Relaxed structures: amorphous Ge37As17Se46

A learned potential made each cell by melting and quenching, and DFT then relaxed it at 0 K.

A cell of the glass, with its volume free (As16Ge36Se45), relaxed in r2SCAN+rVV10:
97
Lattice="13.7512 0 0 0 13.7512 0 0 0 13.7512" pbc="T T T"
Se 2.314 10.137 0.037
Se 12.592 8.331 0.071
Ge 10.347 11.525 0.131
Se 8.79 9.782 0.168
Se 4.019 4.387 0.332
Se 5.659 7.754 0.341
Ge 12.209 5.981 0.431
Ge 12.95 0.545 0.486
Ge 8.183 0.366 0.7
Se 8.412 5.843 1.032
Se 6.327 12.619 1.009
Se 11.628 2.576 1.17
Ge 0.803 8.857 1.348
Ge 4.698 0.547 1.622
Se 2.645 13.059 1.831
Se 1.754 6.856 2.136
Ge 9.633 8.33 2.102
Ge 10.473 12.214 2.502
Se 11.62 6.076 2.731
Ge 9.629 4.588 2.926
As 8.863 0.273 3.092
Se 6.367 3.66 3.106
Se 12.535 13.39 3.058
Ge 10.982 1.576 3.194
Se 0.388 10.344 3.172
Se 4.306 9.7 3.447
Ge 2.565 11.35 3.47
Ge 5.178 1.702 3.725
Se 7.51 7.872 3.76
Se 10.535 10.3 3.892
Ge 2.915 7.835 3.988
Se 0.239 4.077 4.218
Se 2.939 2.27 4.341
Se 4.015 5.907 4.828
As 8.846 6.126 4.867
Ge 12.226 2.712 5.036
Ge 8.172 10.065 4.957
Ge 7.212 4.311 5.259
As 5.798 0.24 5.599
As 13.072 5.749 5.735
Se 2.072 12.191 5.659
Ge 3.345 0.486 5.853
Se 1.576 8.342 5.877
Se 8.55 2.459 6.087
Se 13.322 0.936 6.181
Se 11.246 4.305 6.511
Ge 2.811 6.469 6.831
Se 9.338 8.882 6.829
As 5.509 4.058 7.001
Se 11.865 11.699 7.294
As 6.598 1.828 7.384
Se 6.355 7.694 7.436
As 0.889 4.939 7.478
Se 4.831 11.174 7.695
Ge 0.696 2.353 7.755
Se 2.929 1.47 8.007
Se 8.358 12.669 8.024
Ge 9.834 10.78 8.104
Se 12.048 7.552 8.441
Ge 6.883 5.562 8.5
Ge 4.342 7.415 8.605
Ge 1.448 12.456 8.656
Ge 9.361 5.228 9.14
Se 1.341 9.95 9.095
Ge 3.648 9.715 9.177
Ge 6.483 11.909 9.268
As 0.232 6.48 9.379
As 12.68 12.497 9.38
As 11.299 0.86 9.583
As 13.179 2.446 9.931
Se 8.61 3.02 10
Se 5.152 5.861 10.25
Se 5.746 0.093 10.399
Se 9.924 10.233 10.396
Se 2.764 3.449 10.572
As 12.472 5.281 10.84
Ge 12.39 10.338 10.818
Ge 11.472 7.722 10.89
Se 6.86 10.174 10.883
Se 1.875 12.992 11.112
Ge 1.333 1.597 11.303
Se 9.035 6.676 11.252
As 4.544 10.374 11.358
Se 2.303 7.163 11.686
As 11.013 0.98 12.106
Ge 4.282 12.941 12.136
Ge 9.417 2.946 12.213
As 9.186 13.118 12.449
Ge 2.268 4.895 12.475
As 13.597 4.384 12.858
Ge 3.817 8.55 12.893
Ge 9.979 5.295 13.017
Ge 6.166 5.611 12.963
Se 12.579 11.421 13.073
Ge 4.174 1.871 13.248
Se 1.626 1.827 13.69
Se 7.507 2.493 13.665

A cell of the glass, with its volume free (As18Ge38Se47), relaxed in r2SCAN+rVV10:
103
Lattice="14.0636 0 0 0 14.0636 0 0 0 14.0636" pbc="T T T"
Ge 11.503 0.49 0.016
As 2.897 3.055 0.519
Se 4.628 1.357 0.898
Ge 8.683 10.67 0.932
Se 10.049 7.641 0.966
Se 3.089 10.021 0.995
As 10.942 5.437 1.057
Se 8.766 2.286 1.224
Se 6.714 8.976 1.159
As 3.69 6.375 1.641
Se 1.241 13.227 1.631
Se 13.592 2.712 2.095
Ge 9.056 4.375 2.248
Se 6.992 5.487 2.195
Ge 4.582 8.683 2.36
Se 13.448 10.169 2.49
Ge 3.375 14.003 2.453
As 1.355 6.17 2.655
Ge 8.224 7.59 2.718
Se 5.154 12.436 2.703
Ge 13.609 0.411 2.972
Ge 11.379 13.002 3.062
Ge 1.601 10.906 3.31
Se 9.05 11.316 3.374
As 1.269 3.817 3.479
As 12.485 6.475 3.808
Se 10.131 0.814 4.176
Ge 13.232 8.734 4.381
As 10.087 4.113 4.485
Se 3.177 0.858 4.625
Ge 2.099 6.68 4.94
As 4.663 8.993 4.923
Ge 7.294 11.158 4.922
Se 6 3.324 5.023
As 10.26 6.579 4.951
Ge 0.85 0.353 5.066
Ge 13.544 4.505 5.116
As 5.041 12.239 5.075
Se 4.47 6.65 5.244
Ge 12.346 12.015 5.254
Se 1.378 8.917 5.44
Se 6.991 8.907 5.551
Se 0.669 12.12 5.738
As 6.418 0.105 5.877
Se 11.769 9.792 5.925
Ge 8.164 3.669 6
Ge 9.755 0.244 6.396
Se 1.31 5.245 6.582
Se 0.424 1.708 6.893
Se 7.999 12.538 6.883
As 4.721 2.991 7.05
Ge 11.044 5.966 7.219
Se 11.914 3.731 7.304
As 7.413 5.64 7.307
Se 11.518 13.039 7.376
As 8.484 1.897 7.737
As 5.539 0.821 8.083
Se 12.598 7.415 8.272
Se 3.319 13.913 8.331
Ge 12.778 0.914 8.562
Se 5.869 4.429 8.668
Se 9.385 9.481 8.675
Se 9.245 5.587 8.946
Se 2.552 7.386 8.903
Ge 10.244 3.212 8.991
Se 5.951 8.519 9.089
Se 1.375 2.926 9.716
Se 14.015 13.236 9.745
As 13.057 5.75 9.959
Ge 7.529 9.953 10.131
Ge 2.895 1.195 10.265
Se 12.666 10.173 10.342
Se 6.626 12.149 10.334
Ge 3.946 8.653 10.372
Se 9.956 12.795 10.606
Ge 1.217 6.551 10.665
Ge 10.562 8.853 10.694
Se 3.054 10.802 10.667
Ge 12.232 12.398 11.135
As 4.99 2.047 11.21
Ge 10.365 2.969 11.514
Ge 1.939 4.393 11.532
Se 8.283 1.698 11.72
Ge 11.629 6.801 11.691
Ge 0.939 10.636 11.9
Se 12.234 1.635 11.96
Se 8.616 9.193 12.126
Se 2.238 13.941 12.164
Se 4.666 7.606 12.373
Ge 0.889 8.204 12.435
Se 7.789 5.299 12.52
As 4.116 3.899 12.586
Ge 5.716 11.739 12.62
Ge 4.579 0.055 12.695
Ge 9.471 13.848 12.732
Ge 10.111 5.108 12.794
Se 0.364 4.408 13.314
Se 12.85 7.828 13.486
Se 12.509 12.347 13.487
Ge 7.133 3.154 13.599
Ge 0.666 1.974 13.848
Ge 2.832 7.853 13.902
Se 7.649 12.806 14.036

A cell of the glass, with its volume free (As16Ge36Se45), relaxed in r2SCAN+rVV10:
97
Lattice="13.9572 0 0 0 13.9572 0 0 0 13.9572" pbc="T T T"
Ge 8.451 4.576 0.114
Ge 12.464 10.496 0.078
Ge 12.713 2.512 0.155
Se 13.885 4.578 0.331
Se 6.606 6.306 0.304
Se 10.199 6.4 0.429
Se 6.971 12.72 0.4
Ge 4.851 11.613 0.477
Se 0.771 10.038 0.643
Se 2.725 2.042 0.85
Ge 1.23 13.931 0.951
Se 11.43 9.618 1.979
Se 11.993 1.734 2.222
Se 3.212 7.028 2.168
Ge 12.718 7.434 2.205
Se 8.606 3.591 2.501
Ge 11.131 4.109 2.755
As 4.266 10.795 2.778
Ge 6.977 12.965 2.761
Se 5.189 0.597 3.136
Ge 1.177 7.204 3.393
Se 7.068 7.233 3.443
Se 9.031 13.891 3.484
Se 6.502 10.782 3.61
Se 5.178 4.298 3.722
Se 0.624 4.816 4.04
Ge 3.881 12.852 4.087
Se 1.568 13.364 4.073
Ge 7.55 5.04 4.191
Ge 4.664 6.842 4.182
Se 11.83 7.354 4.661
Se 13.118 10.634 4.845
Se 9.46 10.443 5.084
Se 11.032 3.68 5.332
As 2.902 9.763 5.333
Ge 12.836 5.297 5.53
Ge 9.522 12.739 5.521
Ge 1.21 11.549 5.602
As 1.801 7.642 5.822
Ge 4.719 3.41 5.906
Ge 13.509 8.587 6.015
Se 11.59 13.793 6.026
Se 6.636 2 6.181
Se 2.707 2.26 6.2
Se 4.589 12.822 6.399
Ge 8.773 4.459 6.463
Se 6.341 9.352 6.969
Ge 4.308 10.573 7.137
Se 9.187 6.848 7.228
Ge 10.549 9.566 7.153
Se 4.672 5.35 7.265
Ge 12.221 11.858 7.363
As 7.959 13.143 7.388
Se 0.665 12.321 7.75
Ge 13.173 5.873 7.968
As 12.731 8.329 8.349
Ge 7.461 10.953 8.329
Ge 6.757 2.192 8.561
Ge 2.748 2.634 8.657
Se 0.439 1.79 8.975
Se 11.677 4.38 9.023
Ge 6.131 4.584 8.989
As 1.293 5.257 9.142
Ge 7.772 6.465 9.103
Se 9.393 9.996 9.25
Se 9.007 2.214 9.348
Ge 9.402 13.824 9.296
Se 3.308 0.099 9.4
As 0.976 8.919 9.438
As 3.839 10.783 9.533
Se 11.782 13.494 9.602
Ge 5.729 0.159 9.726
As 4.239 8.348 9.872
As 6.065 11.625 10.239
As 13.659 3.661 10.262
As 6.655 8.283 10.462
As 0.06 10.831 10.737
Ge 0.863 6.933 10.91
Se 5.07 4.738 11.089
Se 8.94 5.84 11.081
Se 8.827 13.068 11.512
Se 12.51 6.968 11.601
Ge 11.067 12.276 11.649
As 11.902 9.937 11.653
Ge 3.443 0.585 11.783
Ge 6.709 6.307 11.94
Se 5.732 1.062 11.971
Ge 3.475 8.789 12.176
Se 11.029 3.145 12.548
Ge 1.776 10.57 12.509
As 2.038 2.471 12.569
Se 0.101 0.951 12.738
Se 2.276 6.812 12.842
Ge 11.893 5.314 13.198
As 2.869 12.649 13.296
Se 5.311 9.398 13.571
Se 11.805 12.831 13.881

A cell of the glass, with its volume free (As18Ge38Se47), relaxed in r2SCAN+rVV10:
103
Lattice="14.3196 0 0 0 14.3196 0 0 0 14.3196" pbc="T T T"
As 1.74 2.437 0.263
Ge 7.01 5.916 0.283
As 2.219 13.1 0.279
Ge 12.764 13.865 0.506
Se 9.128 7.005 0.571
Ge 9.354 10.838 0.801
Se -0.001 3.867 0.944
Ge 5.233 7.591 0.852
As 0.739 11.256 0.898
Se 3.312 6.11 1.128
Ge 11.775 10.062 1.088
Se 5.635 0.738 1.22
Ge 8.437 0.886 1.199
Ge 10.405 4.92 1.268
Ge 4.72 4.273 1.698
Se 9.356 12.967 2.092
Se 6.806 4.994 2.557
Se 7.932 9.664 2.607
Se 3.712 10.112 2.772
Se 13.307 14.147 2.787
Se 11.47 6.816 2.892
As 0.392 12.239 3.118
Ge 8.922 7.245 3.19
Ge 5.527 8.436 3.261
Ge 12.968 10.545 3.28
Ge 7.276 12.068 3.269
Se 14.301 8.479 3.409
Ge 4.978 1.244 3.504
Se 3.648 3.202 3.485
Ge 2.103 9.114 4.223
Se 3.399 13.957 4.264
Se 7.072 1.136 4.618
Se 0.302 2.879 4.551
Se 10.922 1.261 4.696
Se 11.364 11.169 4.958
Ge 11.818 5.771 5.118
Se 3.102 7.11 5.108
Se 9.664 4.523 5.151
Se 8.204 11.858 5.538
Ge 13.032 1.591 5.663
Ge 6.68 13.519 6.031
Ge 13.986 4.729 6.108
Se 9.071 8.114 6.183
As 4.341 12.873 6.15
Se 1.78 10.275 6.299
Se 14.147 13.888 6.282
As 11.455 7.881 6.445
Ge 10.104 2.486 6.737
Ge 12.255 12.496 6.711
As 4.497 2.332 6.945
Ge 8.662 5.854 6.906
As 6.311 5.243 7.018
Ge 3.313 8.604 6.978
Se 5.58 9.308 7.224
Se 12.522 3.123 7.494
As 6.781 2.842 7.745
Se 10.558 13.832 7.808
As 4.407 0.13 8.167
Se 3.136 3.865 8.228
Se 6.81 14.072 8.325
Se 12.835 11.249 8.698
As 10.033 5.278 8.864
As 11.158 7.505 8.868
Se 2.886 7.834 9.164
Ge 6.268 6.005 9.311
Se 13.386 6.84 9.328
Ge 5.258 8.193 9.327
Ge 11.894 13.195 9.684
Ge 4.656 4.316 10.027
Se 13.184 0.846 10.094
As 6.094 2.375 10.116
Se 5.952 11.651 10.413
As 8.372 5.852 10.601
Se 9.954 2.341 10.728
Se 1.134 12.171 10.782
Se 2.726 1.299 10.949
Ge 13.938 8.61 11.043
Ge 0.713 0.074 11.336
Ge 7.901 3.526 11.291
Se 0.028 3.941 11.283
Ge 5.946 9.456 11.281
Se 10.562 12.708 11.592
Se 11.649 9.251 11.711
Se 3.679 4.924 12.113
Se 8.126 8.993 12.072
Ge 2.038 3.178 12.231
Ge 9.974 0.587 12.327
Ge 5.108 12.979 12.31
Ge 2.843 11.966 12.452
Se 2.478 9.624 12.884
Ge 8.067 11.313 12.917
Se 7.789 0.327 13.16
Se 11.279 5.021 13.208
Ge 13.615 5.008 13.263
Se 0.1 7.246 13.377
Ge 4.751 9.292 13.408
Ge 11.929 7.959 13.741
As 0.577 0.363 13.793
As 7.578 3.599 13.772
As 13.006 11.643 13.893
As 5.259 2.733 14.08
Se 11.27 1.331 14.237
Se 5.732 11.386 14.212

A cell of the glass, with its volume free (As16Ge36Se45), relaxed in r2SCAN+rVV10:
97
Lattice="13.7556 0 0 0 13.7556 0 0 0 13.7556" pbc="T T T"
Se 7.803 3.005 0.119
Se 6.439 13.483 0.116
Se 3.38 10.996 0.215
Se 7.277 9.969 0.419
Se 13.549 12.336 0.37
Ge 12.302 0.72 0.802
Se 12.426 6.124 0.865
Ge 10.674 7.722 0.868
Se 10.011 13.705 0.876
Ge 3.074 6.596 1.144
Ge 5.807 1.859 1.317
Se 1.829 4.325 1.254
Ge 5.577 11.526 1.531
Ge 2.048 12.391 1.578
Se 2.875 0.888 1.818
Ge 9.151 1.974 1.797
Ge 8.153 5.057 1.784
Ge 12.209 10.802 1.885
Se 10.454 3.823 2.346
Ge 7.894 9.258 2.568
Se 13.029 1.499 2.916
Se 0.113 9.511 3.022
Se 9.963 8.115 3.094
Se 6.341 7.656 3.4
As 4.428 9.107 3.392
Se 7.599 1.277 3.517
As 10.914 12.069 3.639
Se 4.917 4.196 3.839
Ge 1.081 11.596 3.764
As 1.73 6.687 3.994
Se 7.775 11.186 4
Ge 12.974 13.252 4.192
Se 4.735 13.16 4.57
Ge 6.866 3.253 4.84
Ge 5.54 10.876 4.816
Se 8.371 5.059 4.939
Se 1.138 3.122 5.024
As 3.351 7.893 5.273
As 10.737 10.372 5.464
Ge 4.924 5.977 5.56
Ge 10.453 3.527 5.708
As 2.309 10.949 5.819
Ge 1.327 5.327 5.945
Ge 12.889 2.646 6.237
As 2.959 13.333 6.156
Se 11.503 5.803 6.326
Se 12.95 0.218 6.439
As 8.627 7.981 6.423
Ge 3.851 2.541 6.5
As 12.641 9.455 6.811
As 9.398 12.004 6.813
Se 6.376 2.415 6.972
Ge 6.928 6.273 7.029
Se 5.592 10.403 7.134
Se 3.47 4.986 7.26
As 0.389 11.283 7.314
Ge 7.944 10.1 7.53
Ge 13.535 5.868 7.895
As 10.197 6.987 8.099
Se 9.773 3.044 8.201
Se 13.662 3.363 8.542
Ge 8.543 5.122 8.526
Ge 3.947 13.219 8.57
As 10.899 12.318 8.762
Se 3.156 1.829 8.888
Se 5.651 7.322 8.873
Se 2.574 8.374 9.021
As 11.429 9.905 8.96
Ge 1.305 10.33 9.353
Se 7.813 0.111 9.807
Ge 11.622 3.494 9.807
Ge 7.965 10.333 9.96
Ge 4.524 3.63 10.173
Se 2.266 12.36 10.176
Ge 5.654 13.022 10.433
Se 2.426 4.987 10.637
Se 13.127 9.853 10.666
As 9.329 12.219 10.721
Se 7.816 4.763 10.789
Ge 6.924 6.994 10.794
Se 8.933 8.322 10.783
Se 11.772 5.575 10.894
Se 5.806 10.675 10.893
Ge 3.17 7.236 11.086
Se 11.32 1.626 11.19
Se 1.044 1.645 12.035
As 5.231 7.752 12.448
Ge 4.248 13.611 12.543
Se 4.601 2.484 12.578
Ge 0.571 5.365 12.66
Se 1.585 7.699 12.879
Ge 12.73 2.589 12.955
Ge 10.861 4.636 13.205
Se 8.954 6.512 13.547
Se 5.067 5.715 13.637
Ge 2.475 2.425 13.704
Se 11.18 9.835 13.693

A cell of the glass, with its volume free (As18Ge38Se47), relaxed in r2SCAN+rVV10:
103
Lattice="14.0552 0 0 0 14.0552 0 0 0 14.0552" pbc="T T T"
As 12.126 0.387 0.018
Se 8.316 13.152 0.12
Se 10.736 3.866 0.428
Se 11.057 10.748 0.405
Se 0.271 9.456 0.593
Se 3.009 12.102 0.575
Se 1.415 1.414 0.75
Se 5.171 1.331 0.804
As 2.673 6.922 0.903
Se 6.528 8.072 0.914
As 0.856 13.069 0.873
Ge 6.537 10.54 1.298
Ge 4.502 7.953 2.266
Se 3.221 3.845 2.438
Ge 3.394 1.442 2.463
Se 7.628 4.122 2.533
Se 13.868 5.923 2.513
Se 10.171 7.285 3.025
Se 8.576 10.948 3.026
Se 4.634 10.231 3.072
Ge 1.144 4.284 3.547
Ge 7.257 6.483 3.539
Se 0.124 2.133 3.731
Se 12.303 10.067 3.905
Se 11.156 4.045 3.982
As 5.858 13.375 3.988
Ge 10.035 9.408 4.066
As 4.634 6.317 4.153
As 3.482 14.016 4.357
Ge 8.787 3.754 4.489
Ge 6.712 9.632 4.512
Se 1.523 8.867 4.569
Ge 5.464 1.7 4.687
Ge 13.842 7.035 4.761
Ge 10.808 6.395 5.295
Se 0.33 12.538 5.307
Ge 12.748 2.914 5.444
Se 8.552 1.713 5.626
As 1.527 5.35 5.696
As 6.746 11.844 5.74
Se 8.252 5.567 5.893
Se 5.054 7.81 5.991
Ge 12.756 10.968 6.051
Se 9.211 8.746 6.279
Se 11.854 0.982 6.461
Ge 2.801 8.522 6.511
As 5.137 4.305 6.91
Se 10.796 12.062 6.909
As 13.635 4.631 6.988
Ge 13.966 0.027 7.061
Se 1.9 1.348 7.143
Se 5.108 1.924 7.161
Se 2.93 10.93 7.156
Se 13.637 9.319 7.577
Ge 5.263 11.344 7.589
Ge 8.553 2.519 7.89
Ge 9.937 10.194 8.087
Ge 1.083 3.245 8.354
As 3.227 4.812 8.443
Se 8.788 0.15 8.516
Se 10.678 3.414 8.483
Se 11.449 6.732 8.635
Ge 6.823 4.124 8.712
Se 6.101 9.416 8.732
As 2.888 7.277 8.775
Se 13.748 12.834 9.044
Se 5.273 13.186 9.084
Ge 11.85 9.014 9.15
Ge 2.12 12.639 9.17
Se 7.944 6.215 9.299
Se 0.707 6.756 9.57
Ge 7.982 10.545 9.65
Ge 11.006 0.509 9.755
Ge 7.385 12.957 10.248
Ge 10.504 5.181 10.251
Se 0.546 2.534 10.538
Se 5.959 3.077 10.66
Ge 4.177 4.638 10.771
Se 1.966 10.972 11.014
Se 10.643 12.291 11.012
Ge 12.869 4.139 11.155
Se 3.292 0.443 11.439
Ge 7.155 6.833 11.498
Se 9.692 1.738 11.641
Se 8.369 9.043 11.646
As 12.495 9.021 11.585
As 4.692 6.918 11.68
Ge 0.428 7.464 11.888
Ge 3.46 12.254 12.322
Se 5.667 11.44 12.443
Ge 6.578 13.817 12.564
As 2.763 4.151 12.711
As 13.824 13.181 12.686
Ge 11.759 2.543 12.808
Ge 10.139 13.694 12.843
Se 13.639 5.564 13.031
Ge 10.356 5.774 12.96
Se 7.974 5.346 13.091
Ge 10.485 8.621 13.241
Ge 13.023 10.864 13.155
As 2.137 8.724 13.299
Ge 3.378 1.835 13.355
As 4.484 5.621 13.809
